Relaxed point defects in Sr2GeO4 (Pna21)

Each is one defect in a periodic cell, named by the atoms that it adds and removes. Nearby atoms may have rearranged, and its site needn't be the most stable one. Unless it was free, the lattice is the bulk crystal's, which may come from another functional.

Na in place of one Sr atom (Ge16NaO64Sr31, charge +1), loosely relaxed in r2SCAN:
112
Lattice="0 5.8771 -9.9356 0 -5.8771 -9.9356 -14.3065 0 0" pbc="T T T"
O -6.682 0.112 -17.716
O -0.126 -0.265 -17.187
Sr -8.945 1.315 -17.195
O -3.598 0 -16.279
Sr -12.598 1.179 -16.339
Sr -5.426 1.684 -16.264
O -9.946 -0.199 -15.559
Ge -10.919 -1.611 -15.05
Ge -3.761 -1.257 -15.04
Sr -7.782 -1.698 -14.863
Sr -0.61 -1.328 -14.907
O -0.557 1.263 -14.907
O -7.685 1.652 -14.909
O -5.355 -1.945 -14.695
O -12.488 -0.877 -14.68
O -12.363 2.199 -13.86
O -5.169 0.834 -13.783
O -2.823 -0.818 -13.567
O -10.06 -2.106 -13.548
Sr -9.894 1.13 -13.474
Sr -2.987 1.762 -13.506
Ge -6.81 1.302 -13.394
Ge -14.11 1.66 -13.378
O -7.645 -0.128 -12.704
O -0.561 3.054 -12.654
O -0.409 -2.795 -12.59
O -7.111 -3.187 -12.343
O -14.071 0.306 -12.29
O -7.046 2.664 -12.304
Sr -12.439 -1.595 -12.191
Sr -5.324 -1.337 -12.191
Sr -5.306 4.545 -12.146
Na -12.563 4.429 -11.873
O -3.568 -2.935 -11.308
O -10.687 0.04 -11.329
O -3.564 2.926 -11.32
Sr -8.937 4.108 -11.283
Sr -8.903 -1.763 -11.223
Sr -1.718 -1.144 -11.23
Sr -1.74 4.738 -11.243
O -11.364 2.779 -10.75
O -11.37 -3.128 -10.637
O -4.223 0.211 -10.643
Ge -10.508 -4.604 -10.077
Ge -3.363 -4.185 -10.066
Ge -10.531 1.33 -10.121
Ge -3.359 1.68 -10.078
Sr -13.65 -4.546 -10.036
Sr -6.51 -4.256 -9.97
Sr -13.667 1.463 -10.018
Sr -6.519 1.603 -9.957
O -6.575 -1.658 -9.909
O -13.682 -1.113 -9.859
O -6.522 4.126 -9.886
O -13.718 4.669 -9.881
O -1.731 -4.78 -9.78
O -8.89 -3.977 -9.756
O -1.729 1.082 -9.768
O -8.902 1.892 -9.743
O -1.956 -1.891 -8.788
O -2.018 3.944 -8.843
O -9.124 4.919 -8.849
O -9.154 -0.973 -8.718
O -11.425 -5.052 -8.602
O -4.249 -3.741 -8.568
Sr -11.456 -1.655 -8.551
O -11.441 0.942 -8.621
O -4.268 2.078 -8.581
Sr -11.418 4.169 -8.633
Sr -4.261 -1.196 -8.532
Sr -4.279 4.657 -8.513
Ge -0.278 -1.57 -8.381
Ge -7.465 -1.332 -8.393
Ge -0.359 4.316 -8.418
Ge -7.471 4.512 -8.425
O -13.82 -3.099 -7.846
O -13.934 2.824 -7.763
O -6.737 0.145 -7.703
O -7.182 -2.667 -7.279
O -7.299 3.194 -7.26
Sr -1.819 -4.226 -7.246
Sr -9.068 1.327 -7.238
Sr -1.851 1.576 -7.235
O 0.001 -0.36 -7.119
O -10.734 -2.956 -6.449
Sr -12.642 1.362 -6.366
O -10.798 3.046 -6.389
O -3.662 -0.03 -6.346
Sr -5.438 1.76 -6.325
O -2.875 3.176 -5.69
O -2.667 -2.624 -5.592
O -10.783 -0.184 -5.575
Ge -10.839 -1.866 -5.092
Ge -3.713 -1.264 -5.081
Sr -7.562 -1.667 -4.93
O -0.667 1.359 -4.938
O -7.92 1.536 -4.931
Sr -0.629 -1.221 -4.767
O -5.226 -2.086 -4.692
O -12.538 -2.227 -4.35
O -5.265 0.9 -3.927
O -12.389 2.023 -3.916
O -9.736 -2.208 -3.78
O -2.873 -0.728 -3.587
Sr -2.993 1.779 -3.575
Sr -10.168 1.225 -3.52
Ge -6.917 1.289 -3.461
Ge -14.037 1.636 -3.444
O -7.577 -0.171 -2.688
O -14.2 0.187 -2.461
O -10.719 0.035 -1.388
O -4.258 0.238 -0.672

Na in place of one Sr atom (Ge16NaO64Sr31, charge +3), loosely relaxed in r2SCAN:
112
Lattice="0 5.8771 -9.9356 0 -5.8771 -9.9356 -14.3065 0 0" pbc="T T T"
O -11.458 0.355 -18.501
O -6.787 0.273 -17.731
O -0.074 -0.176 -17.351
Sr -8.901 1.529 -16.974
Sr -12.452 1.033 -16.39
O -3.583 0.026 -16.295
Sr -5.376 1.782 -16.231
O -9.97 -0.276 -15.541
O -0.404 1.456 -15.068
Ge -3.769 -1.217 -15.042
Ge -10.916 -1.681 -14.916
Sr -0.611 -1.265 -14.887
Sr -7.789 -1.695 -14.766
O -7.746 1.662 -14.811
O -5.377 -1.871 -14.709
O -12.512 -0.969 -14.699
O -12.164 2.191 -13.985
O -5.141 0.905 -13.796
O -2.821 -0.75 -13.587
Ge -13.903 1.745 -13.535
Sr -2.924 1.776 -13.511
O -10.082 -2.022 -13.356
Sr -9.901 0.996 -13.365
Ge -6.778 1.316 -13.353
O -0.472 -2.702 -12.659
O -0.259 3.168 -12.719
O -7.584 -0.103 -12.607
O -14.077 0.385 -12.455
O -7.197 -3.161 -12.384
O -6.996 2.697 -12.286
Sr -5.308 -1.338 -12.179
Sr -12.441 4.447 -12.055
Sr -12.516 -1.539 -12.03
O -3.544 -2.926 -11.316
Sr -1.776 -1.098 -11.295
O -3.507 2.922 -11.333
Sr -8.846 3.995 -11.335
Sr -1.774 4.716 -11.256
O -10.662 0 -11.208
Sr -8.854 -1.734 -11.076
O -11.342 2.72 -10.718
O -4.232 0.237 -10.628
Sr -13.727 1.585 -10.155
Ge -3.373 -4.179 -10.076
Ge -3.354 1.699 -10.058
Sr -6.51 -4.251 -9.981
O -11.981 -3.054 -9.964
O -13.808 -0.84 -10.008
Ge -10.478 1.297 -10.028
Sr -6.464 1.622 -9.97
Sr -13.67 -4.864 -9.911
O -6.533 -1.721 -9.85
O -6.545 4.187 -9.859
O -13.726 4.381 -9.916
Ge -10.147 -5.267 -9.705
O -1.784 -4.87 -9.749
O -1.744 1.063 -9.717
O -8.868 1.978 -9.738
O -9.007 -3.941 -9.621
O -9.158 5.024 -9.007
O -1.909 -1.964 -8.807
O -1.993 3.872 -8.803
O -9.017 -0.793 -8.672
O -4.246 -3.724 -8.573
O -12.28 -2.989 -8.575
O -4.275 2.159 -8.591
Ge -0.289 -1.36 -8.547
Sr -4.201 -1.173 -8.511
Sr -4.227 4.713 -8.517
O -11.304 1.104 -8.445
Sr -11.448 3.779 -8.369
Ge -0.343 4.254 -8.382
Ge -7.466 4.641 -8.423
Ge -7.361 -1.255 -8.332
O -13.794 -3.031 -8.199
Na -11.07 -1.231 -8.245
O -6.572 0.239 -7.761
O -13.868 2.862 -7.586
Sr -1.859 -4.2 -7.272
Sr -8.88 1.413 -7.268
O -0.072 -0.336 -7.154
Sr -1.844 1.629 -7.2
O -7.404 3.366 -7.218
O -7.183 -2.543 -7.146
O -10.739 -2.831 -6.362
O -3.602 0.022 -6.317
Sr -5.366 1.817 -6.301
Sr -12.674 1.222 -6.22
O -10.691 2.826 -6.091
O -2.891 3.199 -5.662
O -2.807 -2.658 -5.64
Ge -3.746 -1.238 -5.083
Sr -0.637 -1.201 -4.867
O -0.589 1.336 -4.882
O -7.939 1.414 -4.921
Ge -11.264 -2.236 -4.821
Sr -7.673 -1.662 -4.83
O -5.305 -1.964 -4.696
O -12.334 -0.849 -4.714
O -5.234 0.984 -3.895
O -9.935 -2.064 -3.668
O -12.337 2.05 -3.664
O -2.858 -0.77 -3.588
Sr -2.942 1.779 -3.563
Sr -10.087 1.295 -3.431
Ge -6.9 1.285 -3.446
Ge -14.032 1.694 -3.36
O -7.549 -0.144 -2.609
O -14.252 0.29 -2.308
Sr -5.272 -1.313 -2.226
O -10.616 0.077 -1.372
O -4.298 0.261 -0.68

Na in place of one Sr atom (Ge16NaO64Sr31, charge +2, atomic moments summing to 0.9 μB), loosely relaxed in r2SCAN:
112
Lattice="0 5.8771 -9.9356 0 -5.8771 -9.9356 -14.3065 0 0" pbc="T T T"
O -11.415 0.578 -18.515
O -6.793 0.259 -17.701
O -0.127 -0.21 -17.228
Sr -8.934 1.568 -16.98
Sr -12.559 1.134 -16.362
O -3.604 0.024 -16.258
Sr -5.391 1.776 -16.21
O -9.987 -0.224 -15.599
Ge -10.946 -1.621 -14.993
Ge -3.813 -1.225 -15.017
Sr -0.655 -1.268 -14.935
O -0.527 1.309 -14.862
O -7.735 1.657 -14.804
O -5.421 -1.881 -14.684
Sr -7.828 -1.689 -14.742
O -12.533 -0.899 -14.709
O -12.227 2.22 -13.958
O -5.143 0.876 -13.788
O -2.856 -0.814 -13.555
O -9.905 3.68 -13.588
Sr -2.91 1.748 -13.512
O -10.097 -1.949 -13.442
Sr -9.914 0.981 -13.391
Ge -13.943 1.772 -13.416
Ge -6.778 1.299 -13.341
O -0.303 3.283 -12.79
O -0.484 -2.655 -12.729
O -7.606 -0.107 -12.595
O -7.262 -3.167 -12.381
O -6.95 2.68 -12.264
Sr -12.525 -1.467 -12.173
Sr -5.345 -1.348 -12.155
O -14.019 0.499 -12.226
Sr -5.238 4.562 -12.136
Sr -12.492 4.451 -11.979
O -3.581 -2.933 -11.283
O -3.475 2.931 -11.349
Sr -8.823 3.935 -11.312
Sr -1.719 4.792 -11.254
Sr -1.766 -1.134 -11.229
O -10.694 0.027 -11.233
O -11.299 -3.444 -11.023
Sr -8.979 -1.797 -11.021
O -4.251 0.243 -10.624
O -11.405 2.711 -10.627
Ge -3.348 1.702 -10.08
Sr -6.47 -4.258 -9.981
Ge -3.335 -4.17 -10.035
O -13.787 -1.237 -9.97
Ge -10.513 1.278 -10.005
O -11.638 -2.746 -9.902
Sr -6.467 1.595 -9.947
O -13.67 4.632 -9.854
Sr -13.576 -4.489 -9.837
O -6.591 -1.711 -9.835
Sr -13.657 1.276 -9.838
O -6.548 4.166 -9.812
Ge -10.074 -5.307 -9.725
O -1.713 -4.78 -9.726
O -1.742 1.066 -9.743
O -8.883 1.911 -9.722
O -8.89 -4.023 -9.62
O -9.179 4.977 -8.951
O -1.962 -1.921 -8.779
O -1.979 3.916 -8.844
O -4.259 -3.745 -8.552
O -9.109 -0.889 -8.575
O -4.261 2.154 -8.598
Sr -4.228 -1.183 -8.5
Sr -4.212 4.702 -8.491
Ge -0.266 -1.588 -8.409
O -11.35 1.019 -8.436
Sr -11.509 3.895 -8.412
Ge -0.338 4.319 -8.399
Ge -7.474 4.624 -8.377
Ge -7.416 -1.262 -8.309
Na -11.246 -1.419 -8.142
O -6.639 0.251 -7.755
O -13.876 2.878 -7.653
O -13.907 -3.052 -7.649
O -0.038 -0.207 -7.322
Sr -1.839 -4.193 -7.222
Sr -8.943 1.393 -7.246
Sr -1.861 1.628 -7.234
O -7.425 3.341 -7.178
O -7.16 -2.53 -7.113
O -10.801 -2.831 -6.34
O -3.634 0.021 -6.32
Sr -5.392 1.819 -6.3
Sr -12.677 1.26 -6.234
O -10.74 2.91 -6.196
O -2.968 3.187 -5.697
O -2.775 -2.63 -5.605
Ge -3.736 -1.221 -5.061
Sr -0.603 -1.225 -4.99
O -8.046 1.35 -4.869
O -0.629 1.298 -4.885
Ge -11.27 -2.24 -4.774
Sr -7.665 -1.659 -4.795
O -5.287 -1.967 -4.666
O -12.26 -0.789 -4.662
O -5.282 1.014 -3.899
O -12.384 2.136 -3.842
O -2.85 -0.707 -3.587
Sr -2.966 1.811 -3.561
Ge -6.954 1.268 -3.425
Ge -14.039 1.725 -3.395
Sr -10.185 1.38 -3.309
O -7.505 -0.177 -2.549
O -14.163 0.418 -2.226
O -10.511 -0.105 -1.349
O -4.217 0.24 -0.649

Na in place of one Sr atom (Ge16NaO64Sr31, atomic moments summing to 0.9 μB), relaxed in r2SCAN:
112
Lattice="0 5.8771 -9.9356 0 -5.8771 -9.9356 -14.3065 0 0" pbc="T T T"
O -6.68 0.123 -17.704
O -0.122 -0.272 -17.176
Sr -8.962 1.32 -17.179
O -3.589 -0.012 -16.281
Sr -12.584 1.198 -16.295
Sr -5.409 1.719 -16.238
O -9.963 -0.211 -15.548
Ge -10.917 -1.642 -15.054
Ge -3.772 -1.266 -15.043
Sr -7.795 -1.69 -14.854
Sr -0.616 -1.286 -14.872
O -0.58 1.308 -14.896
O -7.7 1.664 -14.899
O -5.386 -1.9 -14.712
O -12.515 -0.978 -14.707
O -5.147 0.921 -13.769
O -12.295 1.962 -13.84
O -10.056 -2.151 -13.558
O -2.853 -0.837 -13.557
Sr -9.939 1.209 -13.489
Sr -2.891 1.733 -13.477
Ge -6.811 1.322 -13.391
Ge -14.009 1.66 -13.394
O -7.603 -0.13 -12.698
O -0.394 -2.782 -12.635
O -0.499 3.032 -12.626
O -7.105 -3.174 -12.337
O -14.163 0.271 -12.323
O -7.071 2.667 -12.284
Sr -12.445 -1.579 -12.195
Sr -5.312 -1.335 -12.2
Sr -5.315 4.53 -12.161
Na -12.585 4.387 -11.989
O -3.549 -2.95 -11.309
O -10.679 0.045 -11.347
O -3.562 2.915 -11.306
Sr -8.95 4.113 -11.282
Sr -8.903 -1.76 -11.247
Sr -1.71 -1.156 -11.236
Sr -1.722 4.7 -11.235
O -11.358 2.783 -10.738
O -11.386 -3.116 -10.617
O -4.224 0.201 -10.629
Ge -10.512 -4.59 -10.071
Ge -3.365 -4.198 -10.062
Ge -10.53 1.324 -10.126
Sr -13.673 1.464 -10.054
Ge -3.361 1.67 -10.063
Sr -13.651 -4.576 -10.017
Sr -6.515 -4.265 -9.96
Sr -6.525 1.606 -9.957
O -6.548 -1.678 -9.913
O -13.681 -1.12 -9.872
O -6.511 4.13 -9.875
O -13.715 4.649 -9.869
O -1.745 -4.81 -9.751
O -1.733 1.069 -9.755
O -8.893 -3.965 -9.749
O -8.904 1.895 -9.741
O -1.953 -1.912 -8.797
O -9.134 -0.969 -8.772
O -2.005 3.92 -8.816
O -9.115 4.922 -8.841
O -11.415 -5.046 -8.588
O -4.256 -3.744 -8.57
O -11.445 0.918 -8.636
O -4.272 2.079 -8.572
Sr -11.422 4.171 -8.631
Sr -11.43 -1.665 -8.521
Sr -4.252 -1.203 -8.523
Sr -4.272 4.661 -8.515
Ge -0.274 -1.575 -8.395
Ge -7.456 -1.338 -8.413
Ge -0.341 4.296 -8.395
Ge -7.461 4.52 -8.415
O -13.822 -3.101 -7.847
O -13.909 2.801 -7.756
O -6.722 0.139 -7.723
O -7.198 -2.673 -7.294
O -7.286 3.201 -7.254
Sr -1.815 -4.235 -7.235
Sr -9.055 1.319 -7.237
Sr -1.832 1.579 -7.224
O -0.029 -0.35 -7.146
O -10.724 -2.934 -6.397
Sr -12.605 1.301 -6.356
O -10.78 3.028 -6.405
O -3.634 -0.031 -6.337
Sr -5.432 1.756 -6.309
O -10.553 -0.151 -5.681
O -2.902 3.152 -5.675
O -2.812 -2.689 -5.61
Ge -10.922 -1.786 -5.073
Ge -3.767 -1.271 -5.081
Sr -7.684 -1.639 -4.972
O -0.67 1.321 -4.933
O -7.861 1.539 -4.936
Sr -0.664 -1.264 -4.806
O -5.343 -1.974 -4.736
O -12.603 -1.727 -4.475
O -5.221 0.954 -3.89
O -12.369 1.924 -3.906
O -9.805 -2.126 -3.745
O -2.906 -0.791 -3.579
Sr -2.941 1.746 -3.559
Sr -10.132 1.172 -3.538
Ge -6.887 1.303 -3.45
Ge -14.034 1.616 -3.445
O -7.565 -0.152 -2.681
O -14.289 0.233 -2.394
O -10.717 0.046 -1.375
O -4.27 0.232 -0.671

Na in place of one Sr atom (Ge32NaO128Sr63, charge -1), relaxed in r2SCAN:
224
Lattice="0 11.7542 9.9356 0 11.7542 -9.9356 -14.3065 0 9.9356" pbc="T T T"
O -0.085 11.481 -7.284
Sr -1.852 13.344 -7.232
O -3.624 11.717 -6.353
Ge -3.793 10.475 -5.103
Sr -0.634 10.447 -4.974
Sr -0.634 16.298 -5.004
O -0.626 7.133 -4.933
O -0.643 13.004 -4.924
O -5.185 12.721 -3.857
Sr -2.895 7.599 -3.558
O -2.889 10.917 -3.616
Sr -2.9 13.475 -3.56
O -2.883 16.794 -3.617
Ge -6.855 13.085 -3.445
O -0.446 8.964 -2.773
O -7.592 11.606 -2.761
O -0.443 14.83 -2.761
Sr -5.318 10.414 -2.263
O -7.081 14.426 -2.326
Sr -5.327 16.285 -2.255
O -3.549 8.79 -1.385
O -10.694 11.767 -1.38
O -3.542 14.663 -1.384
Sr -1.725 4.692 -1.311
Sr -8.891 9.997 -1.322
Sr -1.73 10.567 -1.326
Sr -1.731 16.45 -1.334
O -4.249 6.087 -0.693
O -4.241 11.96 -0.694
O -4.24 17.838 -0.698
Ge -3.364 7.544 -0.137
Ge -10.527 13.031 -0.135
Ge -3.362 13.419 -0.136
Ge -3.363 19.298 -0.14
Sr -6.511 7.5 -0.001
O -6.523 10.071 0.038
Sr -6.509 13.383 0.001
O -6.51 15.945 0.036
O -1.749 6.927 0.188
O -8.903 7.766 0.193
O -1.747 12.794 0.193
O -8.888 13.609 0.173
O -1.748 18.671 0.191
O -1.975 3.909 1.12
O -1.972 9.783 1.11
O -9.124 10.767 1.112
O -1.972 15.658 1.106
O -9.109 16.705 1.096
O -1.973 21.534 1.108
O -4.277 2.098 1.347
O -11.429 12.544 1.339
O -4.266 19.737 1.348
Sr -4.244 4.658 1.41
O -4.271 7.982 1.35
Sr -11.41 10.032 1.404
Sr -4.254 10.539 1.408
O -4.261 13.855 1.355
Sr -4.26 16.415 1.408
Ge -0.282 4.249 1.521
Ge -7.457 4.543 1.521
Ge -0.299 10.138 1.517
Ge -7.456 10.421 1.524
Ge -0.305 16.024 1.519
Ge -7.458 16.307 1.512
Ge -0.304 21.907 1.519
O -6.716 6.019 2.207
O -6.709 11.893 2.209
O -6.69 17.772 2.206
O -13.957 14.513 2.26
O -7.239 3.204 2.646
O -0.097 5.618 2.619
O -7.227 9.078 2.644
O -0.081 11.481 2.64
O -7.223 14.964 2.634
O -0.081 17.361 2.644
Sr -8.992 7.218 2.707
Sr -1.83 7.469 2.704
Sr -9.014 13.125 2.684
Sr -1.834 13.349 2.707
Sr -9.007 18.94 2.684
Sr -1.834 19.23 2.705
Sr -5.422 1.758 3.645
O -3.612 5.846 3.587
Sr -12.571 7.057 3.643
Sr -5.416 7.632 3.645
O -10.761 8.84 3.583
O -3.606 11.726 3.581
Sr -12.559 12.983 3.612
Sr -5.424 13.512 3.641
O -10.72 14.703 3.602
O -3.604 17.603 3.58
Sr -5.423 19.386 3.641
O -2.924 3.139 4.276
O -10.064 5.664 4.269
O -2.906 9.021 4.273
O -10.043 11.542 4.263
O -2.905 14.9 4.272
O -10.041 17.439 4.311
O -2.909 20.772 4.274
Ge -10.948 4.207 4.833
Ge -3.794 4.602 4.835
Ge -10.937 10.094 4.823
Ge -3.784 10.482 4.829
Ge -10.934 15.966 4.806
Ge -3.787 16.359 4.828
O -7.781 1.679 5.003
Sr -7.805 4.251 4.983
O -0.628 7.12 4.997
O -7.776 7.559 5.001
Sr -7.794 10.14 4.96
Sr -0.634 10.426 4.959
O -0.625 13.002 4.998
O -7.772 13.438 5.002
Sr -7.805 16.01 4.955
Sr -0.637 16.317 4.981
O -7.771 19.315 5.005
Sr -7.803 21.879 4.963
O -5.411 3.982 5.164
O -12.557 4.839 5.166
O -5.399 9.858 5.158
O -12.549 10.72 5.158
O -5.402 15.735 5.158
O -12.553 16.581 5.153
O -5.408 21.607 5.163
O -5.18 6.843 6.079
O -12.34 7.859 6.068
O -5.177 12.72 6.078
O -12.344 13.725 6.079
O -5.177 18.597 6.079
O -12.329 19.599 6.062
O -10.034 3.767 6.312
O -10.032 9.653 6.311
O -2.879 10.92 6.317
Sr -10.061 12.98 6.347
O -10.044 15.533 6.319
O -2.884 16.797 6.317
O -10.037 21.404 6.32
Sr -10.063 1.217 6.398
Sr -10.058 7.095 6.371
Sr -2.892 7.594 6.373
Sr -2.894 13.479 6.374
Sr -10.05 18.847 6.378
Ge -6.85 7.207 6.489
Ge -14.004 7.485 6.491
Ge -6.847 13.088 6.488
Ge -14.008 13.353 6.487
Ge -6.846 18.962 6.49
Ge -13.995 19.23 6.473
O -7.592 5.735 7.18
O -0.434 8.95 7.166
O -7.586 11.612 7.175
O -0.448 14.833 7.161
O -7.587 17.488 7.18
O -14.226 6.147 7.611
O -7.068 8.552 7.607
O -14.227 12.017 7.615
O -7.068 14.426 7.613
O -14.218 17.896 7.606
O -7.068 20.301 7.615
Sr -12.461 4.28 7.714
Sr -12.467 10.148 7.671
Sr -5.314 10.41 7.672
Sr -12.463 16.024 7.655
Sr -5.314 16.291 7.671
Sr -12.468 21.918 7.68
O -10.686 5.933 8.513
O -3.537 8.788 8.547
O -10.697 11.785 8.54
O -3.549 14.663 8.55
Sr -8.893 9.994 8.605
Sr -1.72 10.58 8.612
Sr -8.893 15.869 8.605
O -10.701 17.652 8.554
Sr -8.937 4.106 8.651
O -11.384 2.717 9.21
O -11.387 8.608 9.224
O -4.244 11.961 9.238
O -11.399 14.483 9.244
O -11.402 20.354 9.238
Ge -10.507 7.142 9.794
Ge -10.515 13.022 9.795
Ge -3.361 13.42 9.799
Ge -10.518 18.899 9.798
O -13.737 4.567 9.931
Sr -6.516 7.492 9.932
Sr -13.66 13.064 9.932
Sr -6.511 13.372 9.932
Sr -13.664 18.949 9.925
Sr -13.64 1.377 9.956
Sr -13.637 7.119 9.972
O -6.525 10.073 9.97
O -13.679 10.499 9.97
O -6.527 15.946 9.972
O -13.681 16.375 9.97
O -13.685 22.257 9.969
O -8.896 7.796 10.109
O -1.747 12.794 10.121
O -8.903 13.651 10.13
O -9.127 10.792 11.041
O -9.125 16.664 11.043
Na -11.257 4.213 11.278
O -11.401 6.749 11.288
Sr -11.406 9.994 11.338
Sr -4.255 10.538 11.339
O -11.421 12.58 11.281
Sr -11.406 15.906 11.341
O -11.425 18.462 11.286
Ge -7.461 10.418 11.453
O -13.865 8.666 12.145
O -6.717 11.893 12.144
O -13.865 14.549 12.14
O -13.868 20.425 12.137
O -7.239 9.079 12.575
Sr -8.996 13.09 12.644
Sr -12.535 6.997 13.545
O -10.755 8.842 13.52
O -10.766 14.721 13.513
Sr -12.565 12.924 13.575
O -10.062 11.546 14.215
Ge -10.944 10.083 14.767
O -12.556 10.715 15.1
O -12.336 13.726 15.997
Ge -14.001 13.361 16.419
O -14.222 12.026 17.547

Ga in place of one Ge atom (GaGe15O64Sr32, charge -1), loosely relaxed in r2SCAN:
112
Lattice="0 5.8771 -9.9356 0 -5.8771 -9.9356 -14.3065 0 0" pbc="T T T"
O -6.718 0.135 -17.66
O -0.072 -0.28 -17.229
Sr -8.999 1.325 -17.16
Sr -1.836 1.597 -17.148
O -3.619 -0.032 -16.305
Sr -12.604 1.207 -16.202
Sr -5.415 1.769 -16.211
O -9.979 -0.257 -15.575
Ge -10.921 -1.683 -15.029
Ge -3.781 -1.264 -15.043
Sr -7.795 -1.639 -14.881
O -0.663 1.337 -14.941
O -7.773 1.698 -14.86
Sr -0.622 -1.174 -14.82
O -5.4 -1.882 -14.72
O -12.507 -0.995 -14.697
O -12.257 2.123 -13.889
O -5.162 1.015 -13.776
O -10.025 -2.159 -13.546
O -2.903 -0.807 -13.546
Sr -10.078 1.236 -13.506
Sr -2.808 1.756 -13.478
Ge -6.843 1.344 -13.377
Ga -13.96 1.649 -13.401
O -0.483 -2.799 -12.729
O -7.569 -0.144 -12.694
O -0.468 3.142 -12.644
O -7.071 -3.192 -12.272
O -14.241 0.213 -12.305
Sr -12.496 -1.595 -12.196
Sr -5.303 -1.326 -12.201
O -7.081 2.67 -12.24
Sr -12.514 4.259 -12.191
Sr -5.322 4.528 -12.199
O -3.546 -2.962 -11.322
Sr -8.898 -1.766 -11.272
Sr -1.724 -1.168 -11.269
O -10.701 0.028 -11.335
O -3.559 2.921 -11.288
Sr -8.901 4.117 -11.255
Sr -1.726 4.693 -11.261
O -11.423 -3.146 -10.601
O -4.269 0.218 -10.601
O -11.384 2.736 -10.64
Ge -10.529 -4.605 -10.067
Ge -3.376 -4.204 -10.071
Ge -10.522 1.268 -10.082
Sr -13.696 1.335 -10.049
Ge -3.374 1.671 -10.048
Sr -13.673 -4.586 -9.898
Sr -6.518 -4.258 -9.937
O -6.528 -1.685 -9.903
O -13.684 -1.233 -9.893
Sr -6.519 1.617 -9.932
O -6.528 4.181 -9.884
O -13.675 4.604 -9.879
O -1.771 -4.846 -9.734
O -8.911 -3.983 -9.745
O -1.766 1.032 -9.717
O -8.907 1.886 -9.737
O -1.973 -1.979 -8.83
O -9.129 -0.97 -8.841
O -1.975 3.892 -8.818
O -9.13 4.902 -8.823
O -11.42 -5.065 -8.576
O -4.289 -3.76 -8.589
O -11.434 0.837 -8.6
O -4.286 2.114 -8.565
Sr -11.412 -1.713 -8.511
Sr -4.248 -1.216 -8.52
Sr -11.419 4.136 -8.519
Sr -4.255 4.668 -8.534
Ge -0.307 -1.604 -8.417
Ge -7.463 -1.341 -8.422
Ge -0.307 4.249 -8.4
Ge -7.464 4.535 -8.404
O -13.854 -3.079 -7.75
O -6.727 0.133 -7.723
O -13.868 2.767 -7.738
O -7.245 -2.686 -7.307
O -0.096 -0.296 -7.262
O -7.255 3.195 -7.278
Sr -9.011 1.321 -7.228
Sr -1.822 1.592 -7.201
O -10.76 -2.92 -6.362
O -3.622 -0.013 -6.353
Sr -12.589 1.157 -6.295
Sr -5.43 1.758 -6.287
O -10.777 2.95 -6.349
O -2.978 -2.73 -5.68
O -10.103 -0.248 -5.693
O -2.885 3.156 -5.639
Ge -10.986 -1.716 -5.077
Ge -3.819 -1.258 -5.106
Sr -7.835 -1.605 -4.993
Sr -0.637 -1.416 -4.946
O -0.646 1.171 -4.904
O -7.793 1.643 -4.928
O -5.449 -1.847 -4.79
O -12.556 -0.981 -4.743
O -5.181 0.99 -3.855
O -12.362 2.008 -3.878
O -9.996 -2.069 -3.617
O -2.912 -0.847 -3.614
Sr -10.097 1.163 -3.586
Sr -2.886 1.726 -3.56
Ge -6.854 1.328 -3.439
Ge -14.018 1.601 -3.447
O -7.582 -0.141 -2.731
O -14.197 0.31 -2.263
O -10.708 0.035 -1.386
O -4.28 0.224 -0.689
